Relaxed structures from a DFT study of an adlayer of CH3CH(CH3)O on Si-terminated C49-TiSi2(021) (axes a < c < b)

They can include metastable forms and reference structures, such as a clean host or a free molecule. Learned potentials proposed many of the starting structures, and made any amorphous part.

A slab (C12H28O4Si60Ti30), relaxed in rev-vdW-DF2 with the first 50 atoms held:
134
Lattice="11.7086 0 0 -1.6479 11.592 0 0 0 27.5" pbc="T T F"
Si 1.822 2.099 6
Si 10.859 4.418 6
Si 8.188 6.736 6
Si 5.517 9.055 6
Si 2.845 11.373 6
Si 8.806 2.053 6.371
Si 6.135 4.371 6.371
Si 3.464 6.689 6.371
Si 0.793 9.008 6.371
Si 9.83 11.326 6.371
Ti 7.108 0.096 7.026
Ti 4.437 2.414 7.026
Ti 1.766 4.732 7.026
Ti -0.906 7.051 7.026
Ti 8.132 9.369 7.026
Ti 11.299 2.226 7.299
Ti 8.627 4.544 7.299
Ti 5.956 6.863 7.299
Ti 3.285 9.181 7.299
Ti 0.614 11.499 7.299
Si 9.6 0.269 7.954
Si 6.929 2.587 7.954
Si 4.258 4.906 7.954
Si 1.586 7.224 7.954
Si -1.085 9.543 7.954
Si 4.876 0.222 8.325
Si 2.205 2.541 8.325
Si -0.466 4.859 8.325
Si 8.571 7.177 8.325
Si 5.9 9.496 8.325
Si 0.732 0.844 9.162
Si 9.77 3.162 9.162
Si 7.098 5.481 9.162
Si 4.427 7.799 9.162
Si 1.756 10.117 9.162
Si 7.717 0.797 9.533
Si 5.045 3.115 9.533
Si 2.374 5.434 9.533
Si -0.297 7.752 9.533
Si 8.74 10.07 9.533
Ti 3.347 1.158 10.188
Ti 0.676 3.477 10.188
Ti 9.713 5.795 10.188
Ti 7.042 8.114 10.188
Ti 4.371 10.432 10.188
Ti 10.209 0.97 10.46
Ti 7.538 3.289 10.46
Ti 4.866 5.607 10.46
Ti 2.195 7.926 10.46
Ti -0.476 10.244 10.46
Si 5.858 1.335 11.126
Si 3.185 3.67 11.117
Si 0.494 5.993 11.123
Si 9.521 8.298 11.122
Si 6.876 10.593 11.121
Si 1.095 1.263 11.476
Si 10.111 3.59 11.471
Si 7.486 5.93 11.496
Si 4.819 8.245 11.494
Si 2.131 10.521 11.472
Si 8.658 1.881 12.32
Si 6.006 4.223 12.325
Si 3.337 6.546 12.326
Si 0.647 8.845 12.326
Si 9.72 11.198 12.371
Si 1.262 4.173 12.736
Si 3.957 1.837 12.76
Si 10.241 6.492 12.759
Si 7.578 8.722 12.76
Si 4.99 11.051 12.753
Ti 11.205 2.201 13.3
Ti 8.529 4.464 13.318
Ti 5.873 6.764 13.297
Ti 3.224 9.084 13.314
Ti 0.598 11.412 13.305
Ti 10.066 9.009 13.625
Ti 7.503 11.234 13.621
Ti 6.442 1.995 13.678
Ti 3.751 4.338 13.672
Ti 1.076 6.661 13.686
Si 1.985 2.311 14.18
Si 11.004 4.649 14.153
Si 3.06 11.547 14.165
Si 8.426 7.018 14.345
Si 5.772 9.321 14.335
Si 8.931 2.078 14.622
Si 6.226 4.459 14.631
Si 3.551 6.807 14.631
Si 0.81 9.141 14.631
Si 0.142 0.166 14.738
O 9.034 10.419 15.162
O 0.075 5.664 15.335
O 5.539 0.892 15.388
O 2.734 3.329 15.388
H 5.4 11.368 16.257
H 4.188 2.293 16.416
H 7.835 9.372 16.435
C 6.16 0.336 16.603
H 10.116 8.421 16.596
C 8.698 10.048 16.562
H 3.3 10.12 16.646
C 3.299 2.886 16.671
H 9.166 0.259 16.823
H 2.049 1.11 16.834
H 0.914 4.492 16.8
C 0.238 5.361 16.757
H 7.165 2.232 16.932
H 10.16 4.118 16.857
H 4.371 4.76 16.88
H 1.83 6.819 16.957
C 9.854 9.305 17.195
H 9.889 5.836 17.252
H -0.965 9.95 17.285
C 3.554 10.974 17.294
C 2.295 2.015 17.412
C 10.596 4.999 17.355
C 0.879 6.551 17.441
H 0.214 7.425 17.409
C 8.29 11.277 17.353
H 10.799 0.349 17.533
C 6.587 1.486 17.497
C 3.712 4.107 17.471
H 1.361 2.563 17.614
H 2.624 11.486 17.583
H 2.841 4.69 17.799
H 5.72 1.985 17.953
H 9.561 8.968 18.202
H 4.031 10.576 18.203
H 7.222 1.099 18.308
H 7.886 10.961 18.328
H 2.724 1.702 18.377
H 4.265 3.785 18.367
H 10.716 4.763 18.424
H 1.081 6.304 18.495

A slab (C12H28O4Si60Ti30), relaxed in rev-vdW-DF2 with the first 50 atoms held:
134
Lattice="11.7086 0 0 -1.6479 11.592 0 0 0 27.5" pbc="T T F"
Si 1.822 2.099 6
Si 10.859 4.418 6
Si 8.188 6.736 6
Si 5.517 9.055 6
Si 2.845 11.373 6
Si 8.806 2.053 6.371
Si 6.135 4.371 6.371
Si 3.464 6.689 6.371
Si 0.793 9.008 6.371
Si 9.83 11.326 6.371
Ti 7.108 0.096 7.026
Ti 4.437 2.414 7.026
Ti 1.766 4.732 7.026
Ti -0.906 7.051 7.026
Ti 8.132 9.369 7.026
Ti 11.299 2.226 7.299
Ti 8.627 4.544 7.299
Ti 5.956 6.863 7.299
Ti 3.285 9.181 7.299
Ti 0.614 11.499 7.299
Si 9.6 0.269 7.954
Si 6.929 2.587 7.954
Si 4.258 4.906 7.954
Si 1.586 7.224 7.954
Si -1.085 9.543 7.954
Si 4.876 0.222 8.325
Si 2.205 2.541 8.325
Si -0.466 4.859 8.325
Si 8.571 7.177 8.325
Si 5.9 9.496 8.325
Si 0.732 0.844 9.162
Si 9.77 3.162 9.162
Si 7.098 5.481 9.162
Si 4.427 7.799 9.162
Si 1.756 10.117 9.162
Si 7.717 0.797 9.533
Si 5.045 3.115 9.533
Si 2.374 5.434 9.533
Si -0.297 7.752 9.533
Si 8.74 10.07 9.533
Ti 3.347 1.158 10.188
Ti 0.676 3.477 10.188
Ti 9.713 5.795 10.188
Ti 7.042 8.114 10.188
Ti 4.371 10.432 10.188
Ti 10.209 0.97 10.46
Ti 7.538 3.289 10.46
Ti 4.866 5.607 10.46
Ti 2.195 7.926 10.46
Ti -0.476 10.244 10.46
Si 5.864 1.339 11.124
Si 3.176 3.675 11.122
Si 0.488 5.984 11.12
Si 6.882 10.6 11.126
Si 9.526 8.286 11.152
Si 1.1 1.27 11.475
Si 10.151 3.623 11.476
Si 7.473 5.909 11.482
Si 4.818 8.249 11.492
Si 2.14 10.529 11.47
Si 8.679 1.893 12.309
Si 6.008 4.219 12.325
Si 3.337 6.545 12.32
Si 0.658 8.859 12.31
Si 9.718 11.21 12.359
Si 1.228 4.184 12.749
Si 3.956 1.851 12.752
Si 10.281 6.458 12.84
Si 7.58 8.746 12.827
Si 4.994 11.063 12.763
Ti 11.207 2.225 13.288
Ti 8.564 4.428 13.281
Ti 5.851 6.768 13.291
Ti 3.235 9.1 13.318
Ti 0.608 11.414 13.303
Ti 1.09 6.684 13.606
Ti 10.112 9.039 13.587
Ti 7.508 11.253 13.632
Ti 6.45 2.009 13.679
Ti 3.756 4.339 13.673
Si 1.996 2.324 14.164
Si 3.056 11.58 14.162
Si -0.569 4.736 14.345
Si 8.351 6.894 14.264
Si 5.755 9.356 14.363
Si 8.94 2.112 14.608
Si 6.24 4.482 14.621
Si 3.521 6.81 14.629
Si 0.828 9.112 14.622
Si 0.157 0.169 14.706
O 9.071 10.446 15.183
O 5.499 0.974 15.359
O 2.828 3.257 15.381
O 8.662 7.141 15.898
H 1.622 4.681 16.285
H 8.028 5.245 16.469
H 5.089 11.347 16.486
C 2.248 3.829 16.608
H 8.063 9.319 16.551
C 8.783 10.146 16.614
H 8.917 0.101 16.728
C 5.944 0.503 16.675
H 0.532 2.498 16.683
H -1.211 8.828 16.807
H 2.756 10.565 16.827
H 7.332 2.156 16.891
H 4.069 4.97 16.905
C 8.33 6.201 16.946
H 6.295 6.939 17.083
H 10.392 5.581 17.152
C 1.385 2.799 17.312
C 10.049 9.693 17.313
C 8.148 11.346 17.287
H 10.505 0.594 17.377
C 6.504 1.685 17.441
H -0.917 10.508 17.355
C 3.129 11.435 17.389
H 3.95 0.559 17.515
C 3.387 4.324 17.477
H 1.972 1.902 17.567
H 5.725 2.443 17.605
C 7.153 6.743 17.745
C 9.569 5.943 17.788
H 3.96 3.478 17.886
H 0.985 3.231 18.242
H 7.425 7.684 18.249
H 2.98 4.909 18.316
H 9.898 6.862 18.296
H 9.804 9.4 18.345
H 7.824 11.059 18.3
H 6.882 1.347 18.417
H 3.45 11.086 18.381
H 6.844 6.017 18.513
H 9.353 5.18 18.553

A slab (C15H35O5Si60Ti30), relaxed in rev-vdW-DF2 with the first 50 atoms held:
145
Lattice="11.7086 0 0 -1.6479 11.592 0 0 0 27.5" pbc="T T F"
Si 1.822 2.099 6
Si 10.859 4.418 6
Si 8.188 6.736 6
Si 5.517 9.055 6
Si 2.845 11.373 6
Si 8.806 2.053 6.371
Si 6.135 4.371 6.371
Si 3.464 6.689 6.371
Si 0.793 9.008 6.371
Si 9.83 11.326 6.371
Ti 7.108 0.096 7.026
Ti 4.437 2.414 7.026
Ti 1.766 4.732 7.026
Ti -0.906 7.051 7.026
Ti 8.132 9.369 7.026
Ti 11.299 2.226 7.299
Ti 8.627 4.544 7.299
Ti 5.956 6.863 7.299
Ti 3.285 9.181 7.299
Ti 0.614 11.499 7.299
Si 9.6 0.269 7.954
Si 6.929 2.587 7.954
Si 4.258 4.906 7.954
Si 1.586 7.224 7.954
Si -1.085 9.543 7.954
Si 4.876 0.222 8.325
Si 2.205 2.541 8.325
Si -0.466 4.859 8.325
Si 8.571 7.177 8.325
Si 5.9 9.496 8.325
Si 0.732 0.844 9.162
Si 9.77 3.162 9.162
Si 7.098 5.481 9.162
Si 4.427 7.799 9.162
Si 1.756 10.117 9.162
Si 7.717 0.797 9.533
Si 5.045 3.115 9.533
Si 2.374 5.434 9.533
Si -0.297 7.752 9.533
Si 8.74 10.07 9.533
Ti 3.347 1.158 10.188
Ti 0.676 3.477 10.188
Ti 9.713 5.795 10.188
Ti 7.042 8.114 10.188
Ti 4.371 10.432 10.188
Ti 10.209 0.97 10.46
Ti 7.538 3.289 10.46
Ti 4.866 5.607 10.46
Ti 2.195 7.926 10.46
Ti -0.476 10.244 10.46
Si 5.86 1.341 11.128
Si 3.192 3.672 11.116
Si 0.5 5.99 11.123
Si 9.523 8.295 11.121
Si 6.873 10.598 11.121
Si 1.092 1.261 11.475
Si 10.109 3.592 11.473
Si 7.481 5.922 11.494
Si 4.82 8.246 11.496
Si 2.133 10.518 11.472
Si 8.649 1.885 12.322
Si 3.341 6.542 12.329
Si 0.645 8.838 12.32
Si 6.024 4.242 12.36
Si 9.713 11.192 12.367
Si 1.268 4.171 12.748
Si 3.957 1.833 12.756
Si 10.251 6.49 12.753
Si 7.579 8.733 12.754
Si 4.987 11.058 12.77
Ti 11.194 2.192 13.294
Ti 8.535 4.475 13.315
Ti 5.882 6.766 13.286
Ti 3.225 9.073 13.316
Ti 0.594 11.406 13.294
Ti 10.066 9.003 13.629
Ti 7.498 11.243 13.624
Ti 6.419 2.035 13.673
Ti 3.787 4.318 13.671
Ti 1.079 6.658 13.687
Si 1.988 2.306 14.169
Si 11.02 4.64 14.154
Si 3.061 11.548 14.162
Si 8.428 7.012 14.316
Si 5.777 9.317 14.322
Si 8.895 2.106 14.627
Si 3.564 6.775 14.636
Si 0.809 9.146 14.618
Si 0.132 0.164 14.722
Si 6.188 4.442 14.826
O 9.034 10.424 15.169
O 5.474 0.861 15.43
O 2.747 3.293 15.375
O 0.167 5.567 15.362
H 5.409 11.365 16.195
H 4.323 2.55 16.464
O 6.336 4.661 16.491
H 10.385 6.46 16.486
H 7.873 9.354 16.455
C 6.148 0.261 16.593
H 10.228 8.545 16.636
H 3.381 9.983 16.554
C 8.703 10.072 16.574
H 2.514 0.857 16.652
C 3.301 2.891 16.675
C -0.393 5.891 16.677
H 6.027 7.336 16.698
H 9.089 0.234 16.793
H 10.223 4.016 16.847
H 8.02 5.839 16.752
H 0.806 7.683 16.893
H 7.067 2.177 17.014
H 3.76 4.971 17.049
C 9.889 9.402 17.234
C 2.48 1.762 17.276
C 7.105 5.549 17.311
C 3.625 10.799 17.25
C 8.236 11.296 17.336
H 1.427 2.066 17.391
C 10.98 4.595 17.398
C 0.596 6.751 17.437
H -0.976 10.103 17.35
H 10.714 0.41 17.506
C 6.534 1.376 17.544
H 0.172 3.973 17.505
C 3.336 4.107 17.578
H 1.546 6.222 17.586
C 6.304 6.807 17.624
H 2.689 11.236 17.629
H 2.329 4.354 17.94
H 5.65 1.816 18.029
H 4.172 10.359 18.099
H 5.382 6.551 18.169
H 6.9 7.494 18.248
H 9.596 9.039 18.232
H 7.192 0.976 18.331
H 2.875 1.514 18.274
H 8.09 3.901 18.332
H 7.842 10.983 18.316
H 3.978 3.897 18.448
H 10.581 4.816 18.399
H 0.176 7.01 18.421
C 7.503 4.797 18.575
H 6.603 4.483 19.128
H 8.105 5.442 19.233

A slab (C15H35O5Si60Ti30), relaxed in rev-vdW-DF2 with the first 50 atoms held:
145
Lattice="11.7086 0 0 -1.6479 11.592 0 0 0 27.5" pbc="T T F"
Si 1.822 2.099 6
Si 10.859 4.418 6
Si 8.188 6.736 6
Si 5.517 9.055 6
Si 2.845 11.373 6
Si 8.806 2.053 6.371
Si 6.135 4.371 6.371
Si 3.464 6.689 6.371
Si 0.793 9.008 6.371
Si 9.83 11.326 6.371
Ti 7.108 0.096 7.026
Ti 4.437 2.414 7.026
Ti 1.766 4.732 7.026
Ti -0.906 7.051 7.026
Ti 8.132 9.369 7.026
Ti 11.299 2.226 7.299
Ti 8.627 4.544 7.299
Ti 5.956 6.863 7.299
Ti 3.285 9.181 7.299
Ti 0.614 11.499 7.299
Si 9.6 0.269 7.954
Si 6.929 2.587 7.954
Si 4.258 4.906 7.954
Si 1.586 7.224 7.954
Si -1.085 9.543 7.954
Si 4.876 0.222 8.325
Si 2.205 2.541 8.325
Si -0.466 4.859 8.325
Si 8.571 7.177 8.325
Si 5.9 9.496 8.325
Si 0.732 0.844 9.162
Si 9.77 3.162 9.162
Si 7.098 5.481 9.162
Si 4.427 7.799 9.162
Si 1.756 10.117 9.162
Si 7.717 0.797 9.533
Si 5.045 3.115 9.533
Si 2.374 5.434 9.533
Si -0.297 7.752 9.533
Si 8.74 10.07 9.533
Ti 3.347 1.158 10.188
Ti 0.676 3.477 10.188
Ti 9.713 5.795 10.188
Ti 7.042 8.114 10.188
Ti 4.371 10.432 10.188
Ti 10.209 0.97 10.46
Ti 7.538 3.289 10.46
Ti 4.866 5.607 10.46
Ti 2.195 7.926 10.46
Ti -0.476 10.244 10.46
Si 5.86 1.341 11.128
Si 3.191 3.671 11.119
Si 0.499 5.991 11.121
Si 9.521 8.296 11.12
Si 6.873 10.598 11.12
Si 1.092 1.264 11.479
Si 10.111 3.591 11.474
Si 7.481 5.924 11.493
Si 4.819 8.246 11.495
Si 2.134 10.521 11.473
Si 8.652 1.884 12.322
Si 3.34 6.539 12.323
Si 0.648 8.845 12.329
Si 6.021 4.241 12.356
Si 9.715 11.194 12.37
Si 1.268 4.17 12.746
Si 10.25 6.489 12.75
Si 3.958 1.835 12.764
Si 7.577 8.73 12.752
Si 4.987 11.058 12.765
Ti 11.196 2.2 13.311
Ti 8.525 4.471 13.305
Ti 5.88 6.766 13.283
Ti 3.225 9.074 13.316
Ti 0.596 11.408 13.299
Ti 10.063 9.002 13.627
Ti 7.499 11.241 13.623
Ti 6.421 2.034 13.672
Ti 3.786 4.32 13.672
Ti 1.081 6.659 13.68
Si 1.99 2.309 14.18
Si 11.003 4.654 14.155
Si 3.067 11.546 14.166
Si 8.423 7.005 14.308
Si 5.773 9.318 14.319
Si 8.892 2.102 14.629
Si 3.567 6.774 14.627
Si 0.809 9.142 14.632
Si 0.135 0.15 14.729
Si 6.191 4.443 14.82
O 9.037 10.399 15.163
O 0.071 5.684 15.33
O 5.5 0.861 15.424
O 2.734 3.294 15.405
H 5.421 11.358 16.207
H 4.277 2.408 16.436
H 7.812 9.366 16.419
O 6.359 4.67 16.48
C 6.164 0.269 16.596
H 10.072 8.361 16.586
H 3.377 10.003 16.575
C 8.689 10.022 16.558
H 2.331 0.889 16.709
C 3.302 2.844 16.689
H 1.102 4.515 16.669
C 0.365 5.329 16.721
H 7.956 5.957 16.743
H 5.88 7.327 16.696
H 9.193 0.256 16.829
H 10.365 3.987 16.863
H 1.868 6.885 16.905
H 7.096 2.186 17
H 3.86 4.911 17.03
C 9.825 9.247 17.191
C 2.402 1.798 17.326
C 7.064 5.606 17.302
H -0.98 9.871 17.291
C 3.62 10.83 17.26
C 10.801 4.849 17.393
H 10.056 5.657 17.417
C 0.959 6.537 17.418
H 0.233 7.362 17.445
C 8.302 11.251 17.358
C 6.561 1.39 17.537
H 1.385 2.199 17.475
H 10.824 0.302 17.552
C 3.496 4.046 17.598
C 6.19 6.814 17.619
H 2.682 11.286 17.611
H 5.681 1.838 18.023
H 2.569 4.314 18.123
H 4.146 10.401 18.128
H 5.288 6.509 18.172
H 6.751 7.534 18.24
H 9.519 8.91 18.195
H 7.219 0.991 18.324
H 2.807 1.521 18.312
H 8.136 4.009 18.314
H 7.884 10.935 18.327
H 4.259 3.804 18.354
H 11.019 4.541 18.428
H 1.224 6.271 18.453
C 7.507 4.875 18.564
H 6.628 4.516 19.122
H 8.082 5.547 19.218

A slab (C15H35O5Si60Ti30), relaxed in rev-vdW-DF2 with the first 50 atoms held:
145
Lattice="11.7086 0 0 -1.6479 11.592 0 0 0 27.5" pbc="T T F"
Si 1.822 2.099 6
Si 10.859 4.418 6
Si 8.188 6.736 6
Si 5.517 9.055 6
Si 2.845 11.373 6
Si 8.806 2.053 6.371
Si 6.135 4.371 6.371
Si 3.464 6.689 6.371
Si 0.793 9.008 6.371
Si 9.83 11.326 6.371
Ti 7.108 0.096 7.026
Ti 4.437 2.414 7.026
Ti 1.766 4.732 7.026
Ti -0.906 7.051 7.026
Ti 8.132 9.369 7.026
Ti 11.299 2.226 7.299
Ti 8.627 4.544 7.299
Ti 5.956 6.863 7.299
Ti 3.285 9.181 7.299
Ti 0.614 11.499 7.299
Si 9.6 0.269 7.954
Si 6.929 2.587 7.954
Si 4.258 4.906 7.954
Si 1.586 7.224 7.954
Si -1.085 9.543 7.954
Si 4.876 0.222 8.325
Si 2.205 2.541 8.325
Si -0.466 4.859 8.325
Si 8.571 7.177 8.325
Si 5.9 9.496 8.325
Si 0.732 0.844 9.162
Si 9.77 3.162 9.162
Si 7.098 5.481 9.162
Si 4.427 7.799 9.162
Si 1.756 10.117 9.162
Si 7.717 0.797 9.533
Si 5.045 3.115 9.533
Si 2.374 5.434 9.533
Si -0.297 7.752 9.533
Si 8.74 10.07 9.533
Ti 3.347 1.158 10.188
Ti 0.676 3.477 10.188
Ti 9.713 5.795 10.188
Ti 7.042 8.114 10.188
Ti 4.371 10.432 10.188
Ti 10.209 0.97 10.46
Ti 7.538 3.289 10.46
Ti 4.866 5.607 10.46
Ti 2.195 7.926 10.46
Ti -0.476 10.244 10.46
Si 5.86 1.341 11.128
Si 3.191 3.671 11.119
Si 0.499 5.991 11.121
Si 9.521 8.296 11.12
Si 6.873 10.598 11.12
Si 1.092 1.264 11.479
Si 10.111 3.591 11.474
Si 7.481 5.924 11.493
Si 4.819 8.246 11.495
Si 2.134 10.521 11.473
Si 8.652 1.884 12.322
Si 3.34 6.539 12.323
Si 0.648 8.845 12.329
Si 6.021 4.241 12.356
Si 9.715 11.195 12.369
Si 1.269 4.17 12.747
Si 10.25 6.489 12.749
Si 3.958 1.835 12.764
Si 7.577 8.73 12.752
Si 4.987 11.057 12.765
Ti 11.197 2.201 13.311
Ti 8.526 4.471 13.304
Ti 5.88 6.765 13.283
Ti 3.225 9.073 13.316
Ti 0.596 11.408 13.299
Ti 10.063 9.002 13.626
Ti 7.499 11.241 13.623
Ti 6.421 2.033 13.671
Ti 3.787 4.319 13.673
Ti 1.081 6.66 13.679
Si 1.991 2.308 14.18
Si 11.003 4.655 14.155
Si 3.067 11.545 14.165
Si 8.424 7.004 14.307
Si 5.773 9.317 14.319
Si 8.892 2.102 14.629
Si 3.567 6.773 14.627
Si 0.809 9.143 14.632
Si 0.135 0.15 14.729
Si 6.194 4.441 14.82
O 9.036 10.399 15.162
O 0.069 5.687 15.33
O 5.499 0.858 15.424
O 2.739 3.293 15.404
H 5.421 11.353 16.205
H 4.282 2.406 16.434
H 7.81 9.366 16.418
O 6.365 4.666 16.479
C 6.163 0.263 16.595
H 1.146 4.535 16.645
H 10.07 8.359 16.584
H 3.377 9.997 16.57
C 8.688 10.021 16.557
H 2.335 0.888 16.708
C 3.308 2.842 16.688
C 0.386 5.326 16.714
H 7.975 5.939 16.738
H 5.906 7.323 16.707
H 9.193 0.256 16.829
H 10.432 3.927 16.86
H 1.841 6.926 16.899
H 7.095 2.179 17.003
H 3.867 4.91 17.031
C 9.824 9.245 17.189
C 2.408 1.797 17.325
C 7.083 5.592 17.301
H -0.98 9.868 17.289
C 3.619 10.823 17.256
C 10.844 4.8 17.392
H 10.072 5.583 17.425
C 0.95 6.543 17.419
C 8.302 11.25 17.358
C 6.56 1.382 17.538
H 1.391 2.199 17.475
H 0.199 7.345 17.467
H 10.825 0.301 17.551
C 3.505 4.043 17.599
C 6.219 6.805 17.627
H 2.68 11.278 17.608
H 5.68 1.829 18.025
H 2.58 4.311 18.127
H 4.144 10.393 18.124
H 5.318 6.504 18.184
H 6.787 7.519 18.247
H 9.519 8.908 18.193
H 7.219 0.982 18.324
H 2.813 1.518 18.311
H 8.152 3.986 18.3
H 7.884 10.935 18.326
H 4.271 3.8 18.351
H -0.631 4.494 18.423
H 1.238 6.273 18.446
C 7.528 4.853 18.557
H 6.65 4.495 19.117
H 8.109 5.519 19.212

A slab (C15H35O5Si60Ti30), relaxed in rev-vdW-DF2 with the first 50 atoms held:
145
Lattice="11.7086 0 0 -1.6479 11.592 0 0 0 27.5" pbc="T T F"
Si 1.822 2.099 6
Si 10.859 4.418 6
Si 8.188 6.736 6
Si 5.517 9.055 6
Si 2.845 11.373 6
Si 8.806 2.053 6.371
Si 6.135 4.371 6.371
Si 3.464 6.689 6.371
Si 0.793 9.008 6.371
Si 9.83 11.326 6.371
Ti 7.108 0.096 7.026
Ti 4.437 2.414 7.026
Ti 1.766 4.732 7.026
Ti -0.906 7.051 7.026
Ti 8.132 9.369 7.026
Ti 11.299 2.226 7.299
Ti 8.627 4.544 7.299
Ti 5.956 6.863 7.299
Ti 3.285 9.181 7.299
Ti 0.614 11.499 7.299
Si 9.6 0.269 7.954
Si 6.929 2.587 7.954
Si 4.258 4.906 7.954
Si 1.586 7.224 7.954
Si -1.085 9.543 7.954
Si 4.876 0.222 8.325
Si 2.205 2.541 8.325
Si -0.466 4.859 8.325
Si 8.571 7.177 8.325
Si 5.9 9.496 8.325
Si 0.732 0.844 9.162
Si 9.77 3.162 9.162
Si 7.098 5.481 9.162
Si 4.427 7.799 9.162
Si 1.756 10.117 9.162
Si 7.717 0.797 9.533
Si 5.045 3.115 9.533
Si 2.374 5.434 9.533
Si -0.297 7.752 9.533
Si 8.74 10.07 9.533
Ti 3.347 1.158 10.188
Ti 0.676 3.477 10.188
Ti 9.713 5.795 10.188
Ti 7.042 8.114 10.188
Ti 4.371 10.432 10.188
Ti 10.209 0.97 10.46
Ti 7.538 3.289 10.46
Ti 4.866 5.607 10.46
Ti 2.195 7.926 10.46
Ti -0.476 10.244 10.46
Si 5.861 1.34 11.125
Si 3.176 3.68 11.12
Si 0.495 5.986 11.117
Si 9.529 8.287 11.15
Si 6.88 10.597 11.127
Si 1.1 1.268 11.476
Si 10.151 3.624 11.478
Si 7.47 5.905 11.484
Si 4.817 8.247 11.493
Si 2.137 10.527 11.471
Si 8.677 1.89 12.311
Si 6.003 4.216 12.329
Si 3.354 6.56 12.337
Si 0.654 8.85 12.305
Si 9.713 11.206 12.362
Si 1.231 4.181 12.749
Si 3.951 1.855 12.76
Si 10.289 6.456 12.837
Si 7.585 8.741 12.829
Si 4.991 11.061 12.759
Ti 11.206 2.22 13.282
Ti 8.561 4.424 13.288
Ti 5.853 6.77 13.285
Ti 3.232 9.095 13.299
Ti 0.601 11.406 13.307
Ti 1.118 6.674 13.598
Ti 10.112 9.035 13.592
Ti 7.499 11.24 13.637
Ti 6.446 2.009 13.686
Ti 3.737 4.374 13.676
Si 3.051 11.574 14.148
Si 1.995 2.327 14.17
Si -0.552 4.74 14.336
Si 8.358 6.88 14.26
Si 5.737 9.334 14.343
Si 8.943 2.102 14.609
Si 6.217 4.488 14.628
Si 0.837 9.092 14.616
Si 0.139 0.167 14.709
Si 3.483 6.745 14.787
O 9.053 10.437 15.182
O 5.495 0.966 15.346
O 2.802 3.248 15.399
O 8.727 7.131 15.884
H 1.777 4.766 16.359
H 8.565 5.109 16.354
O 3.82 7.008 16.421
H 3.21 8.986 16.5
H 8.129 9.227 16.543
H 0.339 2.765 16.578
C 2.249 3.809 16.646
C 8.763 10.122 16.611
C 5.771 0.554 16.724
H 4.774 11.252 16.658
H 7.084 11.482 16.684
H -1.113 8.982 16.837
H 7.442 1.922 16.922
C 8.658 6.08 16.883
H 2.297 10.963 16.87
H 10.817 5.958 17.011
H 4.208 4.625 17.099
H 6.513 6.329 17.128
C 1.204 2.886 17.247
C 3.417 8.148 17.197
H 10.254 0.586 17.314
H 1.344 7.509 17.275
C 10.052 9.794 17.339
C 7.998 11.26 17.253
C 4.452 0.197 17.392
H 3.78 1.067 17.382
C 6.499 1.678 17.434
H -0.998 10.677 17.402
H 1.628 1.892 17.462
H 5.88 2.586 17.462
H 5.459 8.797 17.507
C 3.406 4.062 17.594
C 9.952 6.071 17.682
C 7.425 6.3 17.743
H 3.805 3.115 17.984
C 2.144 7.816 17.966
C 4.573 8.537 18.107
H 0.845 3.321 18.193
H 10.066 7.002 18.256
H 7.503 7.254 18.288
H 7.707 10.966 18.274
H 3.053 4.664 18.445
H 9.947 5.226 18.389
H 9.814 9.469 18.364
H 2.977 11.485 18.436
H 6.732 1.372 18.465
H 7.322 5.487 18.481
H 1.792 8.693 18.534
H 2.329 6.994 18.675
H 4.301 9.402 18.732
H 4.834 7.696 18.768
